Relaxed surfaces of Ag2CaTe2 (Pnma)

Miller indices refer to the conventional cell with roughly a = 10.4 Å, b = 4.5 Å, c = 11.3 Å. A slab's termination, or an adsorbate's site, needn't be the most stable one. Unless it was free, the lattice is the bulk crystal's, which may come from another functional.

A (011) slab (24 Ag, 12 Ca and 24 Te atoms), relaxed in r2SCAN+rVV10 with the first 24 atoms held:
60
Lattice="10.7233 0 0 0 12.1044 0 0 0 27.8447" pbc="T T F"
Ca 7.98 2.602 11.672
Ca 8.105 8.655 11.672
Ca 2.618 3.45 12.01
Ca 2.744 9.502 12.01
Ag 10.328 4.981 12.62
Ag 5.757 11.033 12.62
Te 7.573 5.61 12.871
Te 8.512 11.662 12.871
Ag 0.673 0.134 13.1
Ag 4.688 6.186 13.1
Te 5.223 1.734 13.738
Te 0.138 7.786 13.738
Te 10.585 2.66 14.107
Te 5.5 8.712 14.107
Ag 6.035 4.26 14.744
Ag 10.05 10.312 14.744
Te 3.15 4.836 14.974
Te 2.212 10.888 14.974
Ag 0.395 5.465 15.225
Ag 4.967 11.517 15.225
Ca 7.98 0.944 15.835
Ca 8.105 6.996 15.835
Ca 2.618 1.791 16.172
Ca 2.744 7.843 16.172
Te 8.977 0.473 7.465
Te 7.108 6.525 7.465
Ca 8.177 3.501 7.905
Ca 7.908 9.553 7.905
Ag 6.844 0.527 9.214
Ag 0.183 1.483 9.175
Ag 9.241 6.579 9.214
Ag 5.179 7.535 9.175
Te 5.629 3.036 9.446
Te 10.456 9.089 9.446
Te 10.427 4.124 9.928
Te 5.658 10.176 9.928
Ag 6.723 5.512 10.259
Ag 9.362 11.565 10.259
Te 2.075 0.337 10.759
Te 3.287 6.389 10.759
Ag 4.738 1.005 11.078
Ag 0.623 7.058 11.078
Ag 10.1 3.388 16.767
Ag 5.985 9.44 16.767
Te 7.437 4.057 17.086
Te 8.648 10.109 17.086
Ag 4 4.933 17.586
Ag 1.362 10.986 17.586
Te 5.065 0.27 17.917
Te 0.296 6.322 17.917
Te 0.267 1.357 18.398
Te 5.094 7.409 18.398
Ag 1.482 3.867 18.631
Ag 3.88 9.919 18.631
Ag 5.544 2.911 18.67
Ag 10.54 8.963 18.67
Ca 2.815 0.893 19.939
Ca 2.546 6.945 19.939
Te 3.616 3.92 20.379
Te 1.746 9.972 20.379

A (012) slab (32 Ag, 16 Ca and 32 Te atoms), relaxed in r2SCAN+rVV10 with the first 32 atoms held:
80
Lattice="10.7233 0 0 0 14.3786 0 0 0 29.9173" pbc="T T F"
Ag 0.395 7.044 11.895
Ag 10.328 4.542 12.766
Ag 10.05 11.822 12.839
Te 5.223 1.11 12.896
Ca 8.105 8.333 12.922
Te 7.573 5.072 13.188
Te 2.212 12.307 13.225
Te 10.585 1.89 13.517
Ca 2.744 9.046 13.491
Ag 4.688 5.557 13.575
Ag 4.967 12.837 13.647
Ag 5.757 10.335 14.518
Ag 6.035 3.237 14.591
Te 0.138 6.903 14.648
Ca 7.98 14.126 14.674
Te 8.512 10.865 14.94
Te 3.15 3.722 14.977
Ca 2.618 0.461 15.243
Te 5.5 7.683 15.269
Ag 0.673 11.35 15.327
Ag 0.395 4.252 15.399
Ag 10.328 1.749 16.27
Ag 10.05 9.03 16.343
Ca 8.105 5.54 16.426
Te 5.223 12.696 16.4
Te 7.573 2.279 16.692
Te 2.212 9.515 16.729
Ca 2.744 6.254 16.995
Te 10.585 13.476 17.021
Ag 4.688 2.764 17.079
Ag 4.967 10.045 17.151
Ag 5.757 7.543 18.022
Te 8.868 2.032 6.485
Ag 6.629 1.378 8.022
Ca 7.997 4.624 7.965
Ag 0.114 2.453 8.354
Te 6.97 7.736 8.391
Te 5.672 13.048 8.372
Ag 9.108 0.313 8.593
Te 5.537 3.622 9.445
Te 2.003 0.873 9.583
Ca 7.663 10.776 9.587
Ag 9.155 7.206 9.932
Ag 4.74 0.981 9.996
Te 10.352 4.656 9.992
Ag 5.001 8.083 10.242
Ca 3.249 12.488 10.249
Ag 6.645 5.919 10.732
Te 10.287 9.591 10.948
Te 8.869 13.591 11.02
Ag 6.143 13.274 11.18
Ca 7.935 2.449 11.364
Ca 2.761 3.36 11.481
Te 3.157 6.566 11.486
Te 5.425 10.445 11.752
Ag 0.818 14.232 11.833
Ag 6.179 0.355 18.085
Te 0.063 4.142 18.165
Te 8.519 8.021 18.431
Ca 8.123 11.227 18.436
Ca 2.574 12.138 18.553
Ag 0.781 1.313 18.737
Te 3.507 0.996 18.898
Te 4.925 4.996 18.969
Ag 1.284 8.668 19.185
Ca 8.61 2.099 19.668
Ag 10.363 6.504 19.675
Te 4.99 9.931 19.925
Ag 10.102 13.606 19.922
Ag 3.793 7.381 19.985
Ca 2.301 3.81 20.33
Te 7.365 13.713 20.334
Te 0.176 10.964 20.473
Ag 3.746 14.274 21.325
Te 0.311 1.539 21.545
Te 1.608 6.85 21.527
Ag 5.475 12.134 21.563
Ag 1.268 13.208 21.895
Ca 2.635 9.962 21.952
Te 3.506 12.555 23.433

A (101) slab (16 Ag, 8 Ca and 16 Te atoms), relaxed in r2SCAN+rVV10 with the first 16 atoms held:
40
Lattice="4.4807 0 0 0 15.538 0 0 0 29.9774" pbc="T T F"
Ag 3.36 11.708 12.237
Ca 1.12 7.958 12.742
Ag 1.12 4.485 12.809
Ag 3.36 2.916 13.213
Ca 3.36 14.98 13.28
Ag 1.12 11.23 13.785
Te 1.12 1.931 14.507
Te 3.36 9.891 14.707
Te 1.12 5.896 15.27
Te 1.12 13.622 15.311
Ag 3.36 7.363 15.996
Ca 3.36 3.803 16.531
Ag 3.36 14.278 16.811
Ag 1.12 0.524 16.971
Ca 1.12 10.998 17.251
Ag 1.12 7.438 17.786
Te 1.12 13.795 7.351
Te 1.12 5.887 7.479
Ag 3.36 15.277 8.119
Ag 3.36 6.288 8.947
Ca 3.36 12.371 9.151
Ag 1.12 8.047 9.308
Ag 1.12 0.059 9.701
Ca 1.12 3.884 9.778
Te 3.36 9.416 10.445
Te 3.36 1.624 10.467
Te 1.12 13.272 11.492
Te 3.36 5.631 11.685
Te 3.36 1.321 18.357
Te 3.36 9.021 18.402
Te 1.12 5.088 19.539
Te 3.36 12.952 19.522
Ag 3.36 3.533 20.303
Ca 1.12 15.467 20.325
Ag 1.12 11.597 20.559
Ca 3.36 7.112 20.816
Ag 3.36 10.209 21.178
Ag 1.12 2.78 21.714
Te 1.12 8.997 22.224
Te 3.36 1.326 22.341
